Relaxed surfaces of Hf3Zr2N4 (C2/m)

Miller indices refer to the conventional cell with roughly a = 10.7 Å, b = 3.2 Å, c = 7.9 Å, beta = 119.2°. A slab's termination, or an adsorbate's site, needn't be the most stable one. Unless it was free, the lattice is the bulk crystal's, which may come from another functional.

A (31-2) slab (12 Hf, 16 N and 8 Zr atoms), relaxed in r2SCAN:
36
Lattice="7.2584 0 0 -0.0013 7.1637 0 0 0 21.8865" pbc="T T F"
N 2.15 0.774 7.399
N 0.682 4.995 7.494
N 5.157 6.429 7.477
Zr 4.377 1.315 7.619
N 6.578 2.181 7.559
Hf 1.391 2.842 7.638
Zr 2.881 5.797 7.567
Hf 5.879 4.36 7.667
Hf 0.052 7.146 7.662
N 1.405 2.861 9.736
Zr 2.24 0.688 9.777
N 4.463 1.452 9.78
N 5.895 4.3 9.78
Hf 5.073 6.453 9.844
N 7.204 7.156 9.766
Hf 6.564 2.142 9.86
Zr 3.613 3.56 9.868
Hf 0.775 5.037 9.866
Hf 4.363 1.408 12.02
Zr 1.525 2.885 12.018
Hf 5.832 4.303 12.026
Hf 0.064 7.156 12.042
N 6.501 2.145 12.106
N 0.675 4.993 12.107
Zr 2.898 5.757 12.11
N 5.191 6.454 12.121
N 3.733 3.585 12.151
Hf 6.517 2.085 14.219
Hf 3.747 3.603 14.248
Hf 5.085 6.463 14.224
Zr 2.257 0.648 14.32
N 5.818 4.264 14.328
Zr 0.761 5.13 14.267
N 7.239 0.016 14.409
N 4.456 1.45 14.392
N 2.987 5.672 14.487

A (31-2) slab with F added as an adsorbate (1 F, 12 Hf, 16 N and 8 Zr atoms), relaxed in r2SCAN with the first 18 atoms held:
37
Lattice="-0.0013 7.1637 0 -7.2584 0 0 0 0 21.8865" pbc="T T F"
N -5.108 0.774 6.149
N -6.577 4.995 6.244
N -2.101 6.429 6.227
N -0.68 2.181 6.309
Zr -4.377 5.797 6.317
Zr -2.882 1.315 6.369
Hf -5.868 2.842 6.388
Hf -1.379 4.36 6.417
Hf -7.207 7.146 6.412
Zr -5.018 0.688 8.527
N -2.795 1.452 8.53
N -5.853 2.861 8.486
N -1.363 4.3 8.53
N -0.055 7.156 8.516
Hf -0.694 2.142 8.61
Zr -3.646 3.56 8.618
Hf -6.483 5.037 8.616
Hf -2.186 6.453 8.594
Hf -7.219 0.007 10.791
Hf -2.871 1.413 10.773
Zr -5.763 2.882 10.798
Hf -1.416 4.282 10.78
N -0.753 2.142 10.866
N -3.523 3.583 10.897
N -6.592 5.005 10.862
Zr -4.362 5.758 10.856
N -2.067 6.448 10.869
Zr -4.985 0.635 13.029
Hf -3.514 3.609 12.977
N -1.457 4.29 13.032
Zr -6.487 5.139 13.003
Hf -2.192 6.454 12.969
N -0.021 0.002 13.11
N -2.812 1.446 13.121
Hf -0.749 2.082 13.2
N -4.275 5.66 13.244
F -0.41 2.324 15.101

A (31-2) slab with F added as an adsorbate (1 F, 12 Hf, 16 N and 8 Zr atoms), relaxed in r2SCAN with the first 18 atoms held:
37
Lattice="-0.0013 7.1637 0 -7.2584 0 0 0 0 21.8865" pbc="T T F"
N -5.108 0.774 6.149
N -6.577 4.995 6.244
N -2.101 6.429 6.227
N -0.68 2.181 6.309
Zr -4.377 5.797 6.317
Zr -2.882 1.315 6.369
Hf -5.868 2.842 6.388
Hf -1.379 4.36 6.417
Hf -7.207 7.146 6.412
Zr -5.018 0.688 8.527
N -2.795 1.452 8.53
N -5.853 2.861 8.486
N -1.363 4.3 8.53
N -0.055 7.156 8.516
Hf -0.694 2.142 8.61
Zr -3.646 3.56 8.618
Hf -6.483 5.037 8.616
Hf -2.186 6.453 8.594
Hf -2.917 1.404 10.778
N -0.763 2.136 10.842
Zr -5.717 2.906 10.792
Hf -1.44 4.306 10.781
Hf -7.175 7.159 10.791
N -3.514 3.576 10.927
N -6.578 4.999 10.852
Zr -4.347 5.749 10.873
N -2.055 6.465 10.874
Hf -0.734 2.1 12.93
N -2.725 1.409 13.045
Zr -6.487 5.171 12.994
Hf -2.154 6.451 12.972
Hf -3.554 3.571 13.089
N -1.451 4.266 13.092
N -7.253 0.053 13.168
Zr -4.947 0.707 13.202
N -4.271 5.695 13.259
F -4.518 2.48 14.628

A (31-2) slab with F added as an adsorbate (1 F, 12 Hf, 16 N and 8 Zr atoms), relaxed in r2SCAN with the first 18 atoms held:
37
Lattice="-0.0013 7.1637 0 -7.2584 0 0 0 0 21.8865" pbc="T T F"
N -5.108 0.774 6.149
N -6.577 4.995 6.244
N -2.101 6.429 6.227
N -0.68 2.181 6.309
Zr -4.377 5.797 6.317
Zr -2.882 1.315 6.369
Hf -5.868 2.842 6.388
Hf -1.379 4.36 6.417
Hf -7.207 7.146 6.412
Zr -5.018 0.688 8.527
N -2.795 1.452 8.53
N -5.853 2.861 8.486
N -1.363 4.3 8.53
N -0.055 7.156 8.516
Hf -0.694 2.142 8.61
Zr -3.646 3.56 8.618
Hf -6.483 5.037 8.616
Hf -2.186 6.453 8.594
Hf -2.896 1.407 10.766
Zr -5.755 2.926 10.779
Hf -1.41 4.314 10.773
Hf -7.2 7.124 10.79
N -0.753 2.138 10.86
N -3.522 3.588 10.902
N -6.584 5.002 10.895
Zr -4.372 5.757 10.852
N -2.077 6.443 10.872
Zr -4.996 0.634 13.026
Hf -0.761 2.068 12.958
Hf -3.506 3.6 12.985
N -1.464 4.251 13.048
Hf -2.181 6.457 12.973
N -0.017 0.027 13.109
N -2.814 1.437 13.132
N -4.267 5.656 13.197
Zr -6.521 5.118 13.257
F -6.596 4.91 15.199
